Relaxed surfaces of P5Sc4Hf (P63/mmc)

Miller indices refer to the conventional cell with roughly a = 3.7 Å, c = 30.8 Å. A slab's termination, or an adsorbate's site, needn't be the most stable one. Unless it was free, the lattice is the bulk crystal's, which may come from another functional.

A (1 1 -2 20) slab (18 Hf, 90 P and 72 Sc atoms), relaxed in r2SCAN:
180
Lattice="6.4563 0 0 0 48.387 0 0 0 24.5151" pbc="T T F"
P 3.012 14.255 7.297
P 3.444 38.449 7.297
P 1.001 9.342 7.402
P 5.091 19.166 7.356
P 5.455 33.536 7.402
P 1.365 43.359 7.356
P 5.526 4.407 7.528
P 0.76 23.964 7.467
P 0.93 28.601 7.528
P 5.696 48.157 7.467
Sc 1.935 11.846 7.599
Sc 3.963 16.752 7.554
Sc 4.522 36.039 7.599
Sc 2.493 40.945 7.554
Sc 6.418 6.98 7.717
Sc 0.038 31.173 7.717
Sc 6.052 21.574 7.754
Sc 0.404 45.768 7.754
Hf 4.669 2.111 7.92
Hf 1.787 26.304 7.92
P 1.91 17.646 8.549
P 4.547 41.839 8.549
P 6.314 12.731 8.566
P 0.142 36.924 8.566
P 2.363 2.829 8.656
P 4.307 7.816 8.658
Sc 1.015 15.138 8.67
P 3.965 22.499 8.679
P 4.093 27.023 8.656
P 2.149 32.01 8.658
Sc 5.441 39.332 8.67
P 2.491 46.693 8.679
Sc 5.44 10.238 8.759
Sc 3.111 19.999 8.794
Sc 1.016 34.431 8.759
Sc 3.346 44.193 8.794
Sc 3.452 5.344 8.876
Sc 3.004 29.537 8.876
Hf 1.208 0.546 9.018
Hf 5.248 24.739 9.018
Sc 4.162 13.74 9.654
P 5.217 16.161 9.677
Sc 6.236 18.596 9.705
Sc 2.295 37.934 9.654
P 1.239 40.354 9.677
Sc 0.22 42.789 9.705
Sc 2.157 8.86 9.778
P 3.184 11.276 9.754
Sc 4.299 33.054 9.778
P 3.272 35.47 9.754
P 1.207 6.388 9.859
P 0.893 20.978 9.852
P 5.25 30.581 9.859
P 5.563 45.172 9.852
Sc 0.198 4.007 9.969
Hf 1.884 23.403 9.96
Sc 6.258 28.2 9.969
Hf 4.572 47.596 9.96
P 5.598 1.622 10.159
P 0.859 25.815 10.159
Sc 3.022 17.155 10.944
Sc 3.435 41.348 10.944
Sc 0.955 12.29 10.976
P 2.006 14.707 10.966
Sc 5.501 36.483 10.976
P 4.45 38.901 10.966
Sc 5.394 7.415 11.103
P 6.43 9.833 11.077
P 4.121 19.555 11.072
Hf 5.219 21.978 11.114
Sc 1.062 31.609 11.103
P 0.026 34.026 11.077
P 2.336 43.748 11.072
Hf 1.237 46.171 11.114
Sc 3.357 2.548 11.234
P 4.429 4.961 11.182
Sc 3.1 26.741 11.234
P 2.027 29.155 11.182
P 2.382 0.129 11.263
P 4.075 24.322 11.263
P 5.237 13.258 12.127
Sc 6.248 15.698 12.064
P 0.873 18.101 12.132
P 1.22 37.452 12.127
Sc 0.208 39.891 12.064
P 5.583 42.294 12.132
Sc 4.222 10.834 12.193
Sc 2.234 35.028 12.193
Sc 2.234 5.965 12.322
P 3.228 8.4 12.258
Hf 1.921 20.497 12.258
Sc 4.222 30.159 12.322
P 3.228 32.593 12.258
Hf 4.535 44.69 12.258
P 1.22 3.542 12.388
P 0.873 22.893 12.383
P 5.237 27.735 12.388
P 5.583 47.086 12.383
Sc 0.208 1.102 12.451
Sc 6.248 25.296 12.451
P 2.027 11.839 13.333
Sc 3.1 14.252 13.281
P 4.075 16.671 13.252
P 4.429 36.032 13.333
Sc 3.357 38.446 13.281
P 2.382 40.864 13.252
P 0.026 6.967 13.438
Sc 1.062 9.385 13.412
Hf 5.219 19.016 13.401
P 4.121 21.439 13.444
P 6.43 31.161 13.438
Sc 5.394 33.578 13.412
Hf 1.237 43.209 13.401
P 2.336 45.632 13.444
P 4.45 2.093 13.549
Sc 5.501 4.51 13.539
P 2.006 26.286 13.549
Sc 0.955 28.703 13.539
Sc 3.022 23.839 13.572
Sc 3.435 48.032 13.572
P 0.859 15.178 14.356
P 5.598 39.371 14.356
Sc 6.258 12.793 14.546
Sc 0.198 36.987 14.546
Hf 1.884 17.59 14.555
Hf 4.572 41.784 14.555
Sc 4.299 7.939 14.737
P 5.25 10.412 14.656
P 0.893 20.015 14.663
Sc 2.157 32.133 14.737
P 1.207 34.606 14.656
P 5.563 44.209 14.663
P 1.239 0.639 14.838
P 3.272 5.524 14.762
Sc 6.236 22.397 14.81
P 5.217 24.833 14.838
P 3.184 29.717 14.762
Sc 0.22 46.591 14.81
Sc 2.295 3.06 14.861
Sc 4.162 27.253 14.861
Hf 5.248 16.254 15.497
Hf 1.208 40.448 15.497
Sc 3.004 11.456 15.639
Sc 3.452 35.65 15.639
Sc 3.111 20.994 15.721
Sc 3.346 45.188 15.721
Sc 5.441 1.662 15.845
Sc 1.016 6.562 15.756
P 3.965 18.494 15.836
Sc 1.015 25.855 15.845
Sc 5.44 30.755 15.756
P 2.491 42.688 15.836
P 0.142 4.069 15.95
P 2.149 8.984 15.857
P 4.093 13.971 15.86
P 6.314 28.263 15.95
P 4.307 33.177 15.857
P 2.363 38.164 15.86
P 1.91 23.348 15.966
P 4.547 47.541 15.966
Hf 1.787 14.689 16.595
Hf 4.669 38.882 16.595
Sc 0.038 9.82 16.798
Sc 6.052 19.419 16.761
Sc 6.418 34.014 16.798
Sc 0.404 43.613 16.761
Sc 4.522 4.954 16.916
Sc 1.935 29.148 16.916
Sc 2.493 0.048 16.962
P 0.93 12.393 16.987
P 0.76 17.03 17.048
Sc 3.963 24.242 16.962
P 5.526 36.586 16.987
P 5.696 41.223 17.048
P 5.455 7.458 17.113
P 1.001 31.651 17.113
P 3.444 2.545 17.219
P 5.091 21.828 17.159
P 3.012 26.738 17.219
P 1.365 46.021 17.159

A (10-12) slab (8 Hf, 40 P and 32 Sc atoms), relaxed in r2SCAN with the first 52 atoms held:
80
Lattice="3.7275 0 0 0 31.5203 0 0 0 31.8517" pbc="T T F"
Sc 1.864 12.044 11.923
P 1.864 23.059 12.029
Sc 1.864 2.541 12.133
Sc 0 18.301 12.133
Sc 0 30.828 12.556
P 0 10.311 12.66
P 1.864 16.581 12.872
Sc 1.864 27.584 12.976
Sc 1.864 8.591 13.399
Sc 0 24.351 13.399
P 0 3.833 13.503
Sc 0 14.847 13.609
Hf 1.864 21.106 13.819
P 1.864 0.6 13.926
P 0 6.858 14.136
P 1.864 13.115 14.346
P 0 28.875 14.346
P 0 19.372 14.556
P 1.864 25.63 14.766
Hf 1.864 5.125 14.873
Sc 0 11.383 15.083
P 0 22.398 15.189
Sc 0 1.88 15.293
Sc 1.864 17.64 15.293
Sc 1.864 30.167 15.716
P 1.864 9.65 15.82
P 0 15.919 16.032
Sc 0 26.923 16.136
Sc 0 7.93 16.559
Sc 1.864 23.69 16.559
P 1.864 3.171 16.663
Sc 1.864 14.186 16.769
Hf 0 20.444 16.979
P 0 31.459 17.085
P 1.864 6.197 17.296
P 0 12.454 17.506
P 1.864 28.214 17.506
P 1.864 18.711 17.716
P 0 24.969 17.926
Hf 0 4.464 18.032
Sc 1.864 10.722 18.243
P 1.864 21.737 18.349
Sc 1.864 1.218 18.453
Sc 0 16.978 18.453
Sc 0 29.505 18.875
P 0 8.989 18.979
P 1.864 15.258 19.192
Sc 1.864 26.262 19.296
Sc 1.864 7.268 19.719
Sc 0 23.029 19.719
P 0 2.51 19.822
Sc 0 13.525 19.929
Hf 1.864 22.208 8.041
P 0 20.458 8.126
P 0 30.207 8.123
P 0 23.84 8.749
Sc 1.864 18.869 9.153
Sc 1.864 31.483 9.417
P 0 17.131 9.647
Sc 0 28.525 9.891
Sc 1.864 24.848 10.309
Sc 1.864 15.491 10.545
Hf 0 21.745 10.612
P 0 1.378 10.709
P 0 13.709 11.08
P 1.864 29.57 11.228
P 1.864 20.014 11.435
P 0 26.346 11.436
P 1.864 30.626 20.334
P 0 5.549 20.415
P 1.864 11.853 20.773
P 1.864 24.392 20.932
Hf 1.864 3.801 21.22
Sc 0 10.064 21.312
Sc 0 0.576 21.474
P 1.864 8.414 22.212
Sc 0 6.663 22.705
P 1.864 1.663 23.021
P 1.864 5.046 23.717
Hf 0 3.28 23.759

A (10-17) slab (8 Hf, 40 P and 32 Sc atoms), relaxed in r2SCAN with the first 32 atoms held:
80
Lattice="3.7275 0 0 1.8638 38.2422 0 0 0 26.9367" pbc="T T F"
Sc 1.864 26.883 11.624
P 3.728 32.52 11.751
Sc 1.864 38.156 11.878
P 1.864 24.365 12.447
Sc 3.728 30.002 12.574
P 1.864 35.649 12.709
Hf 1.864 3.043 12.836
P 3.728 4.926 12.881
Sc 1.864 6.808 12.926
P 3.728 8.68 12.963
Sc 1.864 10.563 13.009
P 3.728 12.445 13.053
Sc 1.864 14.327 13.097
P 3.728 16.209 13.143
Sc 1.864 18.082 13.18
P 3.728 19.964 13.225
Hf 1.864 21.847 13.27
P 3.728 27.484 13.397
Sc 1.864 33.13 13.532
P 1.864 0.525 13.659
Sc 3.728 24.976 14.228
P 1.864 30.612 14.355
Sc 3.728 36.249 14.482
P 3.728 22.457 15.051
Sc 1.864 28.095 15.179
P 3.728 33.741 15.313
Hf 3.728 1.136 15.44
P 1.864 3.018 15.485
Sc 3.728 4.901 15.53
P 1.864 6.773 15.568
Sc 3.728 8.656 15.613
P 1.864 10.537 15.657
P 3.728 0.804 7.441
Sc 1.864 36.811 8.509
Sc 1.864 1.512 9.01
P 1.864 34.281 9.064
P 3.728 25.966 9.824
P 1.864 6.715 10.089
P 3.728 37.46 10.14
Sc 1.864 31.918 10.158
P 1.864 10.574 10.25
Sc 3.728 8.776 10.41
P 1.864 14.356 10.36
P 1.864 18.109 10.439
Hf 3.728 5.052 10.462
Sc 3.728 12.506 10.493
P 1.864 21.856 10.493
Sc 3.728 16.242 10.579
Sc 3.728 19.96 10.674
P 3.728 2.498 10.843
Hf 3.728 23.744 10.78
P 1.864 29.472 10.812
Sc 3.728 34.967 10.881
Sc 3.728 12.415 15.72
P 1.864 14.301 15.747
Sc 3.728 16.17 15.746
P 1.864 18.044 15.743
Hf 3.728 19.936 15.877
P 1.864 25.581 15.999
Sc 3.728 31.04 15.968
P 1.864 36.935 16.156
Sc 1.864 23.08 16.847
P 3.728 28.713 17.03
Sc 1.864 34.63 17.164
Sc 3.728 26.173 17.574
P 1.864 20.529 17.674
Hf 3.728 37.566 17.868
Sc 1.864 3.031 18.028
Sc 1.864 6.745 18.127
Sc 1.864 10.48 18.219
Hf 1.864 17.943 18.214
P 3.728 1.146 18.256
P 3.728 4.882 18.269
Sc 1.864 14.218 18.296
P 3.728 8.634 18.353
P 3.728 12.416 18.464
P 3.728 16.277 18.566
P 3.728 23.77 18.659
P 3.728 35.317 18.805
Sc 3.728 21.368 19.11

A (10-13) slab (8 Hf, 40 P and 32 Sc atoms), relaxed in r2SCAN with the first 45 atoms held:
80
Lattice="3.7275 0 0 1.8638 32.3362 0 0 0 29.8865" pbc="T T F"
Sc 3.728 17.195 11.708
P 3.728 31.74 11.762
P 1.864 28.469 11.863
Sc 1.864 7.407 12.019
P 3.728 25.199 11.964
P 1.864 21.94 12.069
P 1.864 15.41 12.275
P 3.728 5.611 12.583
Sc 3.728 13.613 12.839
Hf 1.864 3.814 13.147
Sc 3.728 0.543 13.248
P 1.864 11.818 13.403
Sc 3.728 29.62 13.352
Sc 1.864 26.351 13.454
Sc 3.728 23.092 13.559
Hf 1.864 19.821 13.66
Sc 3.728 10.022 13.967
P 3.728 18.024 14.224
P 1.864 8.225 14.531
P 1.864 1.695 14.737
Sc 1.864 16.228 14.788
P 1.864 30.773 14.842
P 3.728 27.502 14.943
P 1.864 24.232 15.044
Sc 3.728 6.44 15.099
P 3.728 20.973 15.149
P 3.728 14.443 15.355
P 1.864 4.644 15.663
Sc 1.864 12.646 15.919
Hf 3.728 2.847 16.227
Sc 3.728 31.912 16.328
Sc 1.864 28.653 16.432
P 3.728 10.851 16.483
Sc 3.728 25.384 16.534
Sc 1.864 22.125 16.639
Hf 3.728 18.854 16.74
Sc 1.864 9.055 17.047
P 1.864 17.057 17.304
P 3.728 7.258 17.611
P 3.728 0.728 17.817
Sc 3.728 15.261 17.868
P 3.728 29.806 17.922
P 1.864 26.535 18.023
P 3.728 23.265 18.124
Sc 1.864 5.474 18.179
P 3.728 19.765 7.941
Hf 1.864 21.517 8.037
P 3.728 0.543 8.773
Sc 1.864 18.064 8.794
P 3.728 29.206 8.778
P 3.728 23.07 8.918
P 3.728 16.284 9.119
Sc 1.864 14.555 9.856
Sc 1.864 30.628 10.098
P 3.728 12.738 10.245
Sc 1.864 1.482 10.253
Hf 3.728 20.778 10.538
Sc 3.728 27.482 10.512
Sc 1.864 23.903 10.581
Sc 1.864 11.001 10.962
P 1.864 18.968 11.179
P 3.728 9.153 11.343
P 3.728 2.692 11.68
P 1.864 20.008 18.225
P 1.864 13.514 18.548
P 3.728 3.696 18.707
Sc 3.728 11.666 18.925
Sc 3.728 27.743 19.258
Sc 1.864 31.082 19.34
Hf 1.864 1.885 19.352
Sc 1.864 24.175 19.527
P 1.864 9.927 19.645
Sc 3.728 21.239 19.745
Sc 3.728 8.112 20.031
P 1.864 6.384 20.769
P 3.728 31.921 20.99
Sc 3.728 4.603 21.092
P 1.864 22.344 21.115
Hf 3.728 1.154 21.847
P 1.864 2.906 21.947
